Relaxed surfaces of La6Nd4Ir23 (C2/m)

Miller indices refer to the conventional cell with roughly a = 48.9 Å, b = 5.5 Å, c = 9.4 Å, beta = 101.1°. A slab's termination, or an adsorbate's site, needn't be the most stable one. Unless it was free, the lattice is the bulk crystal's, which may come from another functional.

A (201) slab (46 Ir, 12 La and 8 Nd atoms), relaxed in RPBE with the first 30 atoms held:
66
Lattice="5.5158 0 0 2.7579 28.1876 0 0 0 24.3046" pbc="T T F"
Ir 5.516 12.568 10.331
Ir 5.516 9.825 10.598
Nd 2.758 19.502 10.719
Ir 5.516 7.109 10.801
Ir 4.193 27.713 10.918
Ir 6.838 27.713 10.918
Ir 5.516 4.418 11.076
La 2.758 14.023 11.184
Ir 5.516 1.722 11.256
Ir 4.157 22.298 11.464
Ir 6.874 22.298 11.464
Nd 2.758 8.53 11.645
Ir 4.141 16.854 11.914
Ir 6.89 16.854 11.914
Nd 2.758 2.795 11.952
Ir 1.383 11.334 12.39
Ir 4.132 11.334 12.39
Nd 5.516 25.393 12.353
Nd 5.516 19.658 12.659
Ir 1.399 5.89 12.84
Ir 4.116 5.89 12.84
Ir 2.758 26.465 13.048
La 5.516 14.165 13.121
Ir 2.758 23.77 13.229
Ir 1.435 0.474 13.386
Ir 4.08 0.474 13.386
Ir 2.758 21.078 13.504
Nd 5.516 8.685 13.585
Ir 2.758 18.363 13.707
Ir 2.758 15.62 13.974
Ir 4.135 19.25 8.053
Ir 6.897 19.25 8.053
La 5.516 0.342 8.272
La 2.758 21.89 8.365
La 2.758 16.738 8.793
Ir 2.758 0.781 9.026
Ir 1.413 8.361 8.951
Ir 4.102 8.361 8.951
La 2.758 10.952 9.243
Ir 1.353 2.938 9.285
Ir 4.163 2.938 9.285
Ir 5.516 26.126 9.284
Ir 5.516 20.855 9.641
Ir 5.516 23.593 9.554
Nd 2.758 5.632 9.76
Ir 5.516 17.963 9.931
Ir 5.516 15.178 10.245
La 2.758 24.994 10.249
La 5.516 3.194 14.055
Ir 2.758 13.009 14.06
Ir 2.758 10.224 14.374
Nd 5.516 22.555 14.544
Ir 2.758 7.333 14.664
Ir 2.758 4.594 14.75
Ir 2.758 2.061 15.021
Ir 4.11 25.25 15.02
Ir 6.921 25.25 15.02
La 5.516 17.235 15.062
Ir 5.516 27.406 15.279
Ir 4.171 19.827 15.353
Ir 6.86 19.826 15.353
La 5.516 11.45 15.511
La 5.516 6.298 15.94
La 2.758 27.845 16.032
Ir 1.377 8.938 16.251
Ir 4.139 8.938 16.251

A (201) slab with N added as an adsorbate (46 Ir, 12 La, 1 N and 8 Nd atoms), relaxed in RPBE with the first 39 atoms held:
67
Lattice="5.5158 0 0 2.7579 28.1876 0 0 0 24.3046" pbc="T T F"
Ir 4.135 19.25 6.803
Ir 6.897 19.25 6.803
La 5.516 0.342 7.022
La 2.758 21.89 7.115
La 2.758 16.738 7.543
Ir 1.413 8.361 7.701
Ir 4.102 8.361 7.701
Ir 2.758 0.781 7.776
Ir 1.353 2.938 8.035
Ir 4.163 2.938 8.035
La 2.758 10.952 7.993
Ir 5.516 26.126 8.034
Ir 5.516 23.593 8.304
Ir 5.516 20.855 8.391
Nd 2.758 5.632 8.51
Ir 5.516 17.963 8.681
Ir 5.516 15.178 8.995
La 2.758 24.994 8.999
Ir 5.516 12.568 9.081
Ir 5.516 9.825 9.348
Nd 2.758 19.502 9.469
Ir 5.516 7.109 9.551
Ir 4.193 27.713 9.668
Ir 6.838 27.713 9.668
Ir 5.516 4.418 9.826
La 2.758 14.023 9.934
Ir 5.516 1.722 10.006
Ir 4.157 22.298 10.214
Ir 6.874 22.298 10.214
Nd 2.758 8.53 10.395
Nd 2.758 2.795 10.702
Ir 4.141 16.854 10.664
Ir 6.89 16.854 10.664
Ir 1.383 11.334 11.14
Ir 4.132 11.334 11.14
Nd 5.516 25.393 11.103
Nd 5.516 19.658 11.409
Ir 1.399 5.89 11.59
Ir 4.116 5.89 11.59
Ir 2.756 26.421 11.713
La 5.515 14.147 11.843
Ir 2.754 23.776 11.953
Ir 1.373 0.486 12.118
Ir 4.142 0.521 12.148
Ir 2.758 21.099 12.2
Nd 5.516 8.693 12.261
Ir 2.76 18.221 12.46
Ir 2.757 15.511 12.602
Ir 2.756 12.955 12.813
La 5.467 3.22 12.853
Ir 2.761 10.214 13.106
Nd 5.511 22.526 13.292
Ir 2.747 7.38 13.403
Ir 2.696 4.782 13.608
La 5.526 17.203 13.785
Ir 4.118 25.183 13.763
Ir 6.911 25.188 13.762
Ir 2.662 1.842 13.892
Ir 5.515 27.352 13.93
Ir 4.157 19.782 14.046
Ir 6.872 19.786 14.046
La 5.536 11.46 14.256
N 2.002 3.402 14.684
La 5.454 6.392 14.729
La 2.745 27.702 14.768
Ir 1.358 8.984 14.986
Ir 4.133 8.96 14.993

A (201) slab with N added as an adsorbate (46 Ir, 12 La, 1 N and 8 Nd atoms), relaxed in RPBE with the first 39 atoms held:
67
Lattice="5.5158 0 0 2.7579 28.1876 0 0 0 24.3046" pbc="T T F"
Ir 4.135 19.25 6.803
Ir 6.897 19.25 6.803
La 5.516 0.342 7.022
La 2.758 21.89 7.115
La 2.758 16.738 7.543
Ir 1.413 8.361 7.701
Ir 4.102 8.361 7.701
Ir 2.758 0.781 7.776
Ir 1.353 2.938 8.035
Ir 4.163 2.938 8.035
La 2.758 10.952 7.993
Ir 5.516 26.126 8.034
Ir 5.516 23.593 8.304
Ir 5.516 20.855 8.391
Nd 2.758 5.632 8.51
Ir 5.516 17.963 8.681
Ir 5.516 15.178 8.995
La 2.758 24.994 8.999
Ir 5.516 12.568 9.081
Ir 5.516 9.825 9.348
Nd 2.758 19.502 9.469
Ir 5.516 7.109 9.551
Ir 4.193 27.713 9.668
Ir 6.838 27.713 9.668
Ir 5.516 4.418 9.826
La 2.758 14.023 9.934
Ir 5.516 1.722 10.006
Ir 4.157 22.298 10.214
Ir 6.874 22.298 10.214
Nd 2.758 8.53 10.395
Nd 2.758 2.795 10.702
Ir 4.141 16.854 10.664
Ir 6.89 16.854 10.664
Ir 1.383 11.334 11.14
Ir 4.132 11.334 11.14
Nd 5.516 25.393 11.103
Nd 5.516 19.658 11.409
Ir 1.399 5.89 11.59
Ir 4.116 5.89 11.59
Ir 2.759 26.421 11.713
La 5.515 14.148 11.843
Ir 2.761 23.777 11.949
Ir 4.141 0.487 12.118
Ir 1.374 0.518 12.151
Ir 2.758 21.099 12.2
Nd 5.519 8.692 12.263
Ir 2.758 18.22 12.461
Ir 2.76 15.51 12.601
La 5.563 3.213 12.849
Ir 2.756 12.955 12.812
Ir 2.767 10.213 13.105
Nd 5.516 22.528 13.293
Ir 2.764 7.381 13.404
Ir 2.817 4.783 13.609
La 5.521 17.205 13.787
Ir 4.12 25.19 13.762
Ir 6.912 25.183 13.762
Ir 2.856 1.847 13.894
Ir 5.519 27.355 13.933
Ir 4.157 19.782 14.047
Ir 6.872 19.787 14.045
La 5.531 11.459 14.253
N 3.515 3.408 14.688
La 5.564 6.387 14.724
La 2.772 27.704 14.768
Ir 1.389 8.965 14.998
Ir 4.163 8.979 14.982

A (201) slab with O added as an adsorbate (46 Ir, 12 La, 8 Nd and 1 O atoms), relaxed in RPBE with the first 39 atoms held:
67
Lattice="5.5158 0 0 2.7579 28.1876 0 0 0 24.3046" pbc="T T F"
Ir 4.135 19.25 6.803
Ir 6.897 19.25 6.803
La 5.516 0.342 7.022
La 2.758 21.89 7.115
La 2.758 16.738 7.543
Ir 1.413 8.361 7.701
Ir 4.102 8.361 7.701
Ir 2.758 0.781 7.776
Ir 1.353 2.938 8.035
Ir 4.163 2.938 8.035
La 2.758 10.952 7.993
Ir 5.516 26.126 8.034
Ir 5.516 23.593 8.304
Ir 5.516 20.855 8.391
Nd 2.758 5.632 8.51
Ir 5.516 17.963 8.681
Ir 5.516 15.178 8.995
La 2.758 24.994 8.999
Ir 5.516 12.568 9.081
Ir 5.516 9.825 9.348
Nd 2.758 19.502 9.469
Ir 5.516 7.109 9.551
Ir 4.193 27.713 9.668
Ir 6.838 27.713 9.668
Ir 5.516 4.418 9.826
La 2.758 14.023 9.934
Ir 5.516 1.722 10.006
Ir 4.157 22.298 10.214
Ir 6.874 22.298 10.214
Nd 2.758 8.53 10.395
Nd 2.758 2.795 10.702
Ir 4.141 16.854 10.664
Ir 6.89 16.854 10.664
Ir 1.383 11.334 11.14
Ir 4.132 11.334 11.14
Nd 5.516 25.393 11.103
Nd 5.516 19.658 11.409
Ir 1.399 5.89 11.59
Ir 4.116 5.89 11.59
Ir 2.758 26.441 11.716
La 5.517 14.176 11.837
Ir 2.761 23.773 11.987
Ir 1.383 0.508 12.142
Ir 4.133 0.509 12.142
Ir 2.755 21.117 12.205
Nd 5.515 8.619 12.311
Ir 2.755 18.23 12.454
Ir 2.758 15.508 12.604
La 5.515 3.211 12.792
Ir 2.755 12.944 12.811
Ir 2.731 10.23 13.166
Nd 5.519 22.562 13.296
Ir 2.763 7.308 13.412
Ir 2.754 4.592 13.5
Ir 2.758 2.057 13.749
La 5.495 17.219 13.801
Ir 4.11 25.26 13.753
Ir 6.922 25.26 13.754
Ir 4.165 19.791 14.043
Ir 6.874 19.797 14.04
Ir 5.517 27.415 13.991
La 5.412 11.445 14.154
La 5.539 6.188 14.816
La 2.759 27.81 14.785
Ir 1.492 8.847 15.071
Ir 4.04 8.85 15.073
O 5.522 8.045 16.211

A (201) slab with O added as an adsorbate (46 Ir, 12 La, 8 Nd and 1 O atoms), relaxed in RPBE with the first 39 atoms held:
67
Lattice="5.5158 0 0 2.7579 28.1876 0 0 0 24.3046" pbc="T T F"
Ir 4.135 19.25 6.803
Ir 6.897 19.25 6.803
La 5.516 0.342 7.022
La 2.758 21.89 7.115
La 2.758 16.738 7.543
Ir 1.413 8.361 7.701
Ir 4.102 8.361 7.701
Ir 2.758 0.781 7.776
Ir 1.353 2.938 8.035
Ir 4.163 2.938 8.035
La 2.758 10.952 7.993
Ir 5.516 26.126 8.034
Ir 5.516 23.593 8.304
Ir 5.516 20.855 8.391
Nd 2.758 5.632 8.51
Ir 5.516 17.963 8.681
Ir 5.516 15.178 8.995
La 2.758 24.994 8.999
Ir 5.516 12.568 9.081
Ir 5.516 9.825 9.348
Nd 2.758 19.502 9.469
Ir 5.516 7.109 9.551
Ir 4.193 27.713 9.668
Ir 6.838 27.713 9.668
Ir 5.516 4.418 9.826
La 2.758 14.023 9.934
Ir 5.516 1.722 10.006
Ir 4.157 22.298 10.214
Ir 6.874 22.298 10.214
Nd 2.758 8.53 10.395
Nd 2.758 2.795 10.702
Ir 4.141 16.854 10.664
Ir 6.89 16.854 10.664
Ir 1.383 11.334 11.14
Ir 4.132 11.334 11.14
Nd 5.516 25.393 11.103
Nd 5.516 19.658 11.409
Ir 1.399 5.89 11.59
Ir 4.116 5.89 11.59
Ir 2.758 26.447 11.713
La 5.514 14.119 11.835
Ir 2.76 23.781 11.972
Ir 1.378 0.515 12.142
Ir 4.137 0.514 12.141
Ir 2.758 21.151 12.23
Nd 5.517 8.673 12.263
Ir 2.758 18.213 12.469
Ir 2.756 15.509 12.602
La 5.515 3.233 12.816
Ir 2.756 12.942 12.823
Ir 2.761 10.185 13.105
Nd 5.515 22.543 13.274
Ir 2.758 7.321 13.402
Ir 2.755 4.581 13.495
Ir 2.761 2.047 13.748
Ir 4.112 25.242 13.749
Ir 6.917 25.244 13.75
La 5.517 17.114 13.869
Ir 5.514 27.404 13.977
Ir 4.021 19.748 14.123
Ir 7.011 19.748 14.121
La 5.522 11.423 14.26
La 5.516 6.32 14.694
La 2.755 27.787 14.781
Ir 1.371 8.925 14.985
Ir 4.144 8.922 14.984
O 5.516 19.002 15.262

A (201) slab with O added as an adsorbate (46 Ir, 12 La, 8 Nd and 1 O atoms), relaxed in RPBE with the first 39 atoms held:
67
Lattice="5.5158 0 0 2.7579 28.1876 0 0 0 24.3046" pbc="T T F"
Ir 4.135 19.25 6.803
Ir 6.897 19.25 6.803
La 5.516 0.342 7.022
La 2.758 21.89 7.115
La 2.758 16.738 7.543
Ir 1.413 8.361 7.701
Ir 4.102 8.361 7.701
Ir 2.758 0.781 7.776
Ir 1.353 2.938 8.035
Ir 4.163 2.938 8.035
La 2.758 10.952 7.993
Ir 5.516 26.126 8.034
Ir 5.516 23.593 8.304
Ir 5.516 20.855 8.391
Nd 2.758 5.632 8.51
Ir 5.516 17.963 8.681
Ir 5.516 15.178 8.995
La 2.758 24.994 8.999
Ir 5.516 12.568 9.081
Ir 5.516 9.825 9.348
Nd 2.758 19.502 9.469
Ir 5.516 7.109 9.551
Ir 4.193 27.713 9.668
Ir 6.838 27.713 9.668
Ir 5.516 4.418 9.826
La 2.758 14.023 9.934
Ir 5.516 1.722 10.006
Ir 4.157 22.298 10.214
Ir 6.874 22.298 10.214
Nd 2.758 8.53 10.395
Nd 2.758 2.795 10.702
Ir 4.141 16.854 10.664
Ir 6.89 16.854 10.664
Ir 1.383 11.334 11.14
Ir 4.132 11.334 11.14
Nd 5.516 25.393 11.103
Nd 5.516 19.658 11.409
Ir 1.399 5.89 11.59
Ir 4.116 5.89 11.59
Ir 2.758 26.444 11.708
La 5.515 14.102 11.844
Ir 2.759 23.76 11.998
Ir 1.379 0.512 12.141
Ir 4.136 0.512 12.14
Ir 2.757 21.114 12.184
Nd 5.516 8.67 12.263
Ir 2.759 18.166 12.541
Ir 2.756 15.481 12.602
La 5.515 3.236 12.811
Ir 2.756 12.923 12.825
Ir 2.761 10.169 13.099
Ir 2.755 7.317 13.406
Nd 5.518 22.591 13.43
Ir 2.757 4.584 13.496
Ir 2.758 2.051 13.743
La 5.516 17.166 13.685
Ir 4.105 25.292 13.746
Ir 6.928 25.292 13.749
Ir 5.516 27.437 14.013
Ir 4.035 19.897 14.095
Ir 6.997 19.898 14.095
La 5.519 11.408 14.275
La 5.511 6.32 14.7
La 2.758 27.829 14.796
Ir 1.374 8.922 14.991
Ir 4.142 8.918 14.991
O 5.516 20.816 15.086

A (201) slab (46 Ir, 12 La and 8 Nd atoms), relaxed in RPBE with the first 39 atoms held:
66
Lattice="5.5158 0 0 2.7579 28.1876 0 0 0 24.3046" pbc="T T F"
Ir 4.135 19.25 6.803
Ir 6.897 19.25 6.803
La 5.516 0.342 7.022
La 2.758 21.89 7.115
La 2.758 16.738 7.543
Ir 1.413 8.361 7.701
Ir 4.102 8.361 7.701
Ir 2.758 0.781 7.776
Ir 1.353 2.938 8.035
Ir 4.163 2.938 8.035
La 2.758 10.952 7.993
Ir 5.516 26.126 8.034
Ir 5.516 23.593 8.304
Ir 5.516 20.855 8.391
Nd 2.758 5.632 8.51
Ir 5.516 17.963 8.681
Ir 5.516 15.178 8.995
La 2.758 24.994 8.999
Ir 5.516 12.568 9.081
Ir 5.516 9.825 9.348
Nd 2.758 19.502 9.469
Ir 5.516 7.109 9.551
Ir 4.193 27.713 9.668
Ir 6.838 27.713 9.668
Ir 5.516 4.418 9.826
La 2.758 14.023 9.934
Ir 5.516 1.722 10.006
Ir 4.157 22.298 10.214
Ir 6.874 22.298 10.214
Nd 2.758 8.53 10.395
Nd 2.758 2.795 10.702
Ir 4.141 16.854 10.664
Ir 6.89 16.854 10.664
Ir 1.383 11.334 11.14
Ir 4.132 11.334 11.14
Nd 5.516 25.393 11.103
Nd 5.516 19.658 11.409
Ir 1.399 5.89 11.59
Ir 4.116 5.89 11.59
Ir 2.758 26.44 11.717
La 5.514 14.144 11.853
Ir 2.761 23.772 11.983
Ir 1.378 0.512 12.14
Ir 4.139 0.512 12.14
Ir 2.756 21.111 12.202
Nd 5.517 8.671 12.262
Ir 2.759 18.217 12.463
Ir 2.756 15.498 12.602
La 5.515 3.233 12.816
Ir 2.756 12.937 12.82
Ir 2.762 10.177 13.1
Nd 5.517 22.558 13.294
Ir 2.757 7.32 13.403
Ir 2.756 4.581 13.496
Ir 2.759 2.048 13.743
La 5.519 17.206 13.79
Ir 4.112 25.252 13.754
Ir 6.92 25.251 13.755
Ir 4.162 19.791 14.037
Ir 6.872 19.792 14.038
Ir 5.517 27.41 13.981
La 5.523 11.418 14.254
La 5.516 6.32 14.696
La 2.759 27.793 14.781
Ir 1.371 8.923 14.986
Ir 4.144 8.919 14.985

A (100) slab (46 Ir, 12 La and 8 Nd atoms), relaxed in RPBE:
66
Lattice="5.5158 0 0 0 9.5537 0 0 0 39.9133" pbc="T T F"
Ir 0 9.521 7.977
La 2.758 1.276 8.289
La 0 6.521 8.468
Ir 0 1.67 9.999
Ir 1.414 4.026 10.104
Ir 4.102 4.026 10.104
Ir 2.758 6.349 10.13
Ir 1.385 8.732 10.129
Ir 4.131 8.732 10.129
La 2.758 1.616 11.714
Nd 0 6.382 11.829
Ir 0 3.254 12.255
Ir 2.758 7.913 12.302
La 0 0.041 12.866
Nd 2.758 4.78 12.885
Ir 1.382 2.438 14.497
Ir 4.134 2.438 14.497
Ir 0 4.775 14.523
Ir 2.758 9.536 14.529
Ir 1.412 7.162 14.569
Ir 4.103 7.162 14.569
La 0 0.021 16.227
Nd 2.758 4.774 16.246
Ir 2.758 1.587 16.676
Ir 0 6.382 16.705
La 0 3.188 17.656
Nd 2.758 7.96 17.667
Ir 1.436 0.821 18.916
Ir 4.08 0.821 18.916
Ir 2.758 3.131 18.905
Ir 1.334 5.609 18.924
Ir 4.181 5.609 18.924
Ir 0 7.908 18.933
Ir 0 1.646 20.98
Ir 1.334 3.944 20.99
Ir 4.181 3.944 20.99
Ir 2.758 6.423 21.008
Ir 1.436 8.733 20.997
Ir 4.08 8.733 20.997
Nd 2.758 1.593 22.246
La 0 6.366 22.258
Ir 0 3.172 23.208
Ir 2.758 7.967 23.237
Nd 2.758 4.78 23.668
La 0 9.533 23.686
Ir 1.412 2.392 25.345
Ir 4.103 2.392 25.345
Ir 2.758 0.018 25.384
Ir 0 4.779 25.39
Ir 1.382 7.116 25.416
Ir 4.134 7.116 25.416
Nd 2.758 4.773 27.028
La 0 9.513 27.048
Ir 2.758 1.64 27.611
Ir 0 6.3 27.659
Nd 0 3.172 28.084
La 2.758 7.938 28.199
Ir 1.385 0.822 29.785
Ir 4.131 0.822 29.785
Ir 2.758 3.204 29.784
Ir 1.414 5.527 29.809
Ir 4.102 5.527 29.809
Ir 0 7.884 29.914
La 0 3.032 31.445
La 2.758 8.278 31.624
Ir 0 0.032 31.937

A (100) slab with N added as an adsorbate (92 Ir, 24 La, 1 N and 16 Nd atoms), relaxed in RPBE with the first 66 atoms held:
133
Lattice="-11.0315 0 0 -5.5158 -9.5537 0 0 0 39.9133" pbc="T T F"
Ir -11.032 -0.032 6.727
Ir -5.516 -0.032 6.727
La -13.789 -8.278 7.039
La -8.274 -8.278 7.039
La -11.032 -3.032 7.218
La -5.516 -3.032 7.218
Ir -11.032 -7.884 8.749
Ir -5.516 -7.884 8.749
Ir -12.445 -5.527 8.854
Ir -9.618 -5.527 8.854
Ir -6.929 -5.527 8.854
Ir -4.102 -5.527 8.854
Ir -8.274 -3.204 8.88
Ir -2.758 -3.204 8.88
Ir -9.647 -0.822 8.879
Ir -6.901 -0.822 8.879
Ir -4.131 -0.822 8.879
Ir -1.385 -0.822 8.879
La -13.789 -7.938 10.464
La -8.274 -7.938 10.464
Nd -11.032 -3.172 10.579
Nd -5.516 -3.172 10.579
Ir -11.032 -6.3 11.005
Ir -5.516 -6.3 11.005
Ir -8.274 -1.64 11.052
Ir -2.758 -1.64 11.052
La -11.032 -9.513 11.616
La -5.516 -9.513 11.616
Nd -8.274 -4.773 11.635
Nd -2.758 -4.773 11.635
Ir -12.413 -7.116 13.247
Ir -9.65 -7.116 13.247
Ir -6.898 -7.116 13.247
Ir -4.134 -7.116 13.247
Ir -11.032 -4.779 13.273
Ir -5.516 -4.779 13.273
Ir -9.619 -2.392 13.319
Ir -6.928 -2.392 13.319
Ir -4.103 -2.392 13.319
Ir -1.412 -2.392 13.319
Ir -8.274 -0.018 13.279
Ir -2.758 -0.018 13.279
La -11.032 -9.533 14.977
La -5.516 -9.533 14.977
Nd -13.789 -4.78 14.996
Nd -8.274 -4.78 14.996
Ir -13.789 -7.967 15.426
Ir -8.274 -7.967 15.426
Ir -11.032 -3.172 15.455
Ir -5.516 -3.172 15.455
La -11.032 -6.366 16.406
La -5.516 -6.366 16.406
Nd -8.274 -1.593 16.417
Nd -2.758 -1.593 16.417
Ir -15.111 -8.733 17.666
Ir -12.468 -8.733 17.666
Ir -9.596 -8.733 17.666
Ir -6.952 -8.733 17.666
Ir -13.789 -6.423 17.655
Ir -8.274 -6.423 17.655
Ir -12.366 -3.944 17.674
Ir -9.697 -3.944 17.674
Ir -6.85 -3.944 17.674
Ir -4.181 -3.944 17.674
Ir -11.032 -1.646 17.683
Ir -5.516 -1.646 17.683
Ir -11.029 -7.903 19.731
Ir -5.518 -7.903 19.731
Ir -12.365 -5.606 19.738
Ir -9.697 -5.606 19.741
Ir -6.851 -5.606 19.741
Ir -4.183 -5.606 19.738
Ir -9.596 -0.82 19.746
Ir -6.951 -0.82 19.746
Ir -8.274 -3.126 19.755
Ir -2.758 -3.126 19.758
Ir -4.08 -0.817 19.751
Ir -1.435 -0.817 19.751
Nd -13.789 -7.957 20.985
Nd -8.274 -7.957 20.999
La -11.033 -3.185 21.005
La -5.514 -3.185 21.005
Ir -11.038 -6.375 21.963
Ir -5.509 -6.375 21.963
Ir -8.274 -1.577 21.988
Ir -2.758 -1.591 21.993
Nd -8.274 -4.768 22.413
Nd -2.758 -4.772 22.429
La -11.034 -0.015 22.43
La -5.513 -0.015 22.43
Ir -13.789 -9.525 24.124
Ir -8.274 -9.534 24.14
Ir -15.132 -7.152 24.091
Ir -12.447 -7.152 24.091
Ir -9.62 -7.154 24.092
Ir -6.927 -7.154 24.092
Ir -11.036 -4.772 24.137
Ir -5.511 -4.772 24.137
Ir -12.415 -2.439 24.163
Ir -9.653 -2.439 24.172
Ir -6.894 -2.439 24.172
Ir -4.132 -2.439 24.163
Nd -8.274 -4.794 25.769
Nd -2.758 -4.776 25.829
La -11.038 -0.033 25.777
La -5.509 -0.033 25.777
Ir -13.789 -7.971 26.344
Ir -8.274 -7.909 26.349
Ir -10.991 -3.23 26.397
Ir -5.556 -3.23 26.397
Nd -11.048 -6.37 26.871
Nd -5.5 -6.37 26.871
La -8.274 -1.619 26.922
La -2.758 -1.625 26.993
Ir -15.172 -8.719 28.528
Ir -12.407 -8.719 28.528
Ir -9.653 -8.749 28.493
Ir -6.894 -8.749 28.493
Ir -8.274 -6.346 28.547
Ir -13.789 -6.473 28.639
Ir -9.633 -4.053 28.555
Ir -6.914 -4.053 28.555
Ir -12.337 -3.957 28.689
Ir -4.21 -3.957 28.689
Ir -11.065 -1.652 28.651
Ir -5.482 -1.652 28.651
N -13.789 -4.824 29.686
La -10.852 -6.672 30.304
La -5.695 -6.672 30.304
La -8.274 -1.363 30.277
La -2.758 -1.016 30.524
Ir -11.001 -9.498 30.706
Ir -5.546 -9.498 30.706

A (100) slab with N added as an adsorbate (92 Ir, 24 La, 1 N and 16 Nd atoms), relaxed in RPBE with the first 66 atoms held:
133
Lattice="-11.0315 0 0 -5.5158 -9.5537 0 0 0 39.9133" pbc="T T F"
Ir -11.032 -0.032 6.727
Ir -5.516 -0.032 6.727
La -13.789 -8.278 7.039
La -8.274 -8.278 7.039
La -11.032 -3.032 7.218
La -5.516 -3.032 7.218
Ir -11.032 -7.884 8.749
Ir -5.516 -7.884 8.749
Ir -12.445 -5.527 8.854
Ir -9.618 -5.527 8.854
Ir -6.929 -5.527 8.854
Ir -4.102 -5.527 8.854
Ir -8.274 -3.204 8.88
Ir -2.758 -3.204 8.88
Ir -9.647 -0.822 8.879
Ir -6.901 -0.822 8.879
Ir -4.131 -0.822 8.879
Ir -1.385 -0.822 8.879
La -13.789 -7.938 10.464
La -8.274 -7.938 10.464
Nd -11.032 -3.172 10.579
Nd -5.516 -3.172 10.579
Ir -11.032 -6.3 11.005
Ir -5.516 -6.3 11.005
Ir -8.274 -1.64 11.052
Ir -2.758 -1.64 11.052
La -11.032 -9.513 11.616
La -5.516 -9.513 11.616
Nd -8.274 -4.773 11.635
Nd -2.758 -4.773 11.635
Ir -12.413 -7.116 13.247
Ir -9.65 -7.116 13.247
Ir -6.898 -7.116 13.247
Ir -4.134 -7.116 13.247
Ir -11.032 -4.779 13.273
Ir -5.516 -4.779 13.273
Ir -9.619 -2.392 13.319
Ir -6.928 -2.392 13.319
Ir -4.103 -2.392 13.319
Ir -1.412 -2.392 13.319
Ir -8.274 -0.018 13.279
Ir -2.758 -0.018 13.279
La -11.032 -9.533 14.977
La -5.516 -9.533 14.977
Nd -13.789 -4.78 14.996
Nd -8.274 -4.78 14.996
Ir -13.789 -7.967 15.426
Ir -8.274 -7.967 15.426
Ir -11.032 -3.172 15.455
Ir -5.516 -3.172 15.455
La -11.032 -6.366 16.406
La -5.516 -6.366 16.406
Nd -8.274 -1.593 16.417
Nd -2.758 -1.593 16.417
Ir -15.111 -8.733 17.666
Ir -12.468 -8.733 17.666
Ir -9.596 -8.733 17.666
Ir -6.952 -8.733 17.666
Ir -13.789 -6.423 17.655
Ir -8.274 -6.423 17.655
Ir -12.366 -3.944 17.674
Ir -9.697 -3.944 17.674
Ir -6.85 -3.944 17.674
Ir -4.181 -3.944 17.674
Ir -11.032 -1.646 17.683
Ir -5.516 -1.646 17.683
Ir -11.032 -7.907 19.731
Ir -5.516 -7.905 19.732
Ir -12.367 -5.607 19.738
Ir -9.697 -5.607 19.738
Ir -6.849 -5.608 19.74
Ir -4.183 -5.608 19.74
Ir -9.597 -0.819 19.748
Ir -1.435 -0.819 19.748
Ir -8.274 -3.127 19.758
Ir -2.758 -3.126 19.757
Ir -6.948 -0.817 19.751
Ir -4.084 -0.817 19.751
Nd -13.789 -7.958 20.995
Nd -8.275 -7.958 20.996
La -11.032 -3.184 21.003
La -5.516 -3.185 21.005
Ir -11.032 -6.381 21.954
Ir -5.516 -6.378 21.967
Ir -8.272 -1.581 21.987
Ir -2.76 -1.581 21.986
Nd -8.274 -4.772 22.41
Nd -2.759 -4.771 22.41
La -11.032 -0.015 22.43
La -5.517 -0.016 22.454
Ir -13.781 -9.531 24.132
Ir -8.283 -9.53 24.131
Ir -15.132 -7.156 24.11
Ir -12.438 -7.16 24.09
Ir -9.626 -7.16 24.092
Ir -6.932 -7.155 24.112
Ir -11.032 -4.767 24.121
Ir -5.516 -4.766 24.143
Ir -12.414 -2.431 24.161
Ir -9.65 -2.432 24.161
Ir -6.897 -2.429 24.165
Ir -4.136 -2.43 24.164
Nd -8.278 -4.767 25.765
Nd -2.754 -4.769 25.764
La -11.032 -0.032 25.775
La -5.517 -0.035 25.865
Ir -13.807 -7.904 26.356
Ir -8.259 -7.903 26.356
Ir -5.517 -3.254 26.399
Ir -11.032 -3.244 26.395
Nd -11.031 -6.383 26.817
Nd -5.517 -6.364 26.836
La -2.764 -1.594 26.944
La -8.27 -1.595 26.951
Ir -15.149 -8.735 28.525
Ir -6.916 -8.737 28.523
Ir -13.765 -6.338 28.526
Ir -8.302 -6.34 28.528
Ir -12.447 -8.673 28.617
Ir -9.616 -8.675 28.623
Ir -12.439 -4.015 28.553
Ir -9.625 -4.015 28.554
Ir -6.957 -4.003 28.564
Ir -4.075 -4.001 28.563
Ir -11.034 -1.636 28.588
Ir -5.518 -1.777 28.739
La -5.518 -6.5 30.172
La -11.036 -6.359 30.18
La -8.474 -1.351 30.406
La -2.572 -1.364 30.392
Ir -5.523 -0.045 30.621
Ir -5.517 -9.515 30.702
N -11.069 -9.51 32.335
